Relaxed structures: In0.4375Ga0.5625Sb/Al0.875Ga0.125Sb on In0.5625Al0.4375Sb(001)

Each layer is strained to the substrate's lattice, and an alloy is one quasirandom cell.

Bulk Al0.875Ga0.125Sb, strained in its (001) plane (Al0.875Ga0.125Sb), relaxed in r2SCAN+rVV10:
{"group": "C2", "cell": {"a": 12.736, "b": 12.736, "c": 11.896, "beta": 90.0}, "sites": [["Al", "4c", 0.1248, 0.6251, 0.8748], ["Al", "4c", 0.1249, 0.3752, 0.6247], ["Al", "4c", 0.1249, 0.8748, 0.1252], ["Al", "4c", 0.1251, 0.3752, 0.1252], ["Al", "4c", 0.1251, 0.8748, 0.6248], ["Al", "4c", 0.1252, 0.1249, 0.8748], ["Al", "4c", 0.1252, 0.1251, 0.3753], ["Ga", "4c", 0.1248, 0.6249, 0.3751], ["Sb", "2a", 0, 0.2502, 0], ["Sb", "2a", 0, 0.75, 0], ["Sb", "2b", 0, 0.25, 0.5], ["Sb", "2b", 0, 0.7492, 0.5], ["Sb", "4c", 0.0001, 0.9999, 0.2503], ["Sb", "4c", 0.0004, 0.5004, 0.2503], ["Sb", "4c", 0.2495, 0.7497, 0.2505], ["Sb", "4c", 0.2496, 0.5004, 0.4997], ["Sb", "4c", 0.2499, 0.4999, 0.9998], ["Sb", "4c", 0.25, 0.75, 0.75]]}

A superlattice of the two layers (21 Al, 17 Ga, 10 In and 48 Sb atoms), relaxed in r2SCAN:
96
Lattice="9.0057 0 0 0 9.0057 0 0 0 36.4866" pbc="T T T"
Ga 4.522 4.52 0.798
In 8.985 4.517 0.827
Ga 4.522 8.987 0.842
In 8.985 8.99 0.83
Sb 2.359 4.579 2.335
Sb 6.666 0.003 2.444
Sb 6.643 4.499 2.405
Sb 2.338 8.92 2.372
In 2.294 2.264 3.936
Ga 6.692 2.271 3.913
Ga 2.304 6.731 3.889
Ga 6.704 6.735 3.893
Sb 9.004 6.671 5.303
Sb 8.89 2.343 5.418
Sb 4.506 6.751 5.432
Sb 4.605 2.25 5.55
Ga 4.532 4.537 6.95
Ga 8.964 4.545 6.929
In 8.968 8.974 6.947
Ga 4.54 8.968 6.953
Sb 2.356 0.002 8.446
Sb 2.255 4.506 8.361
Sb 6.736 4.603 8.472
Sb 6.648 8.903 8.558
In 2.318 2.279 10.086
In 6.698 2.273 10.089
In 2.305 6.732 10.082
Ga 6.692 6.729 10.081
Sb 8.898 6.753 11.544
Sb 0.005 2.25 11.661
Sb 4.605 6.732 11.748
Sb 4.509 2.268 11.864
Ga 4.543 4.538 13.303
In 8.97 4.543 13.263
Ga 4.543 8.967 13.276
In 8.97 8.963 13.263
Sb 2.336 4.614 14.787
Sb 2.344 8.888 14.781
Sb 6.673 4.507 14.907
Sb 6.664 9.002 14.901
In 2.28 2.249 16.322
Ga 6.711 2.254 16.376
Ga 2.291 6.749 16.366
Ga 6.721 6.752 16.384
Sb 0.006 6.76 17.82
Sb 8.922 2.247 17.879
Sb 4.502 6.747 17.899
Sb 4.575 2.261 17.958
Al 8.994 4.517 19.336
Al 8.992 8.993 19.342
Ga 4.519 4.519 19.395
Al 4.516 8.994 19.395
Sb 2.239 0.002 20.841
Sb 2.247 4.502 20.838
Sb 6.764 4.521 20.868
Sb 6.768 8.988 20.871
Al 2.248 2.253 22.337
Al 6.76 2.253 22.338
Al 2.247 6.754 22.333
Al 6.76 6.754 22.368
Sb 0 2.253 23.836
Sb 4.505 2.252 23.827
Sb 0.009 6.754 23.841
Sb 4.495 6.755 23.833
Al 4.502 -0.001 25.325
Al 0.003 4.505 25.325
Al 4.502 4.505 25.323
Al 0.003 9.005 25.328
Sb 2.253 0.001 26.817
Sb 2.251 4.502 26.811
Sb 6.757 4.511 26.811
Sb 6.755 8.998 26.816
Al 2.249 2.256 28.301
Al 6.759 2.255 28.301
Al 2.249 6.751 28.302
Ga 6.758 6.75 28.304
Sb 0.003 2.254 29.798
Sb 4.503 2.261 29.774
Sb 4.511 6.746 29.778
Sb 9 6.753 29.8
Al 0.001 0.002 31.29
Al 4.506 0.004 31.253
Al 0.001 4.501 31.297
Ga 4.507 4.501 31.256
Sb 2.275 0 32.762
Sb 6.735 0.01 32.755
Sb 2.285 4.503 32.767
Sb 6.726 4.494 32.761
Al 6.719 6.758 34.223
Al 2.294 2.249 34.262
Al 6.715 2.249 34.264
Al 2.295 6.757 34.254
Sb 8.993 6.753 35.625
Sb 0.002 2.252 35.659
Sb 4.504 2.241 35.827
Sb 4.526 6.764 35.792
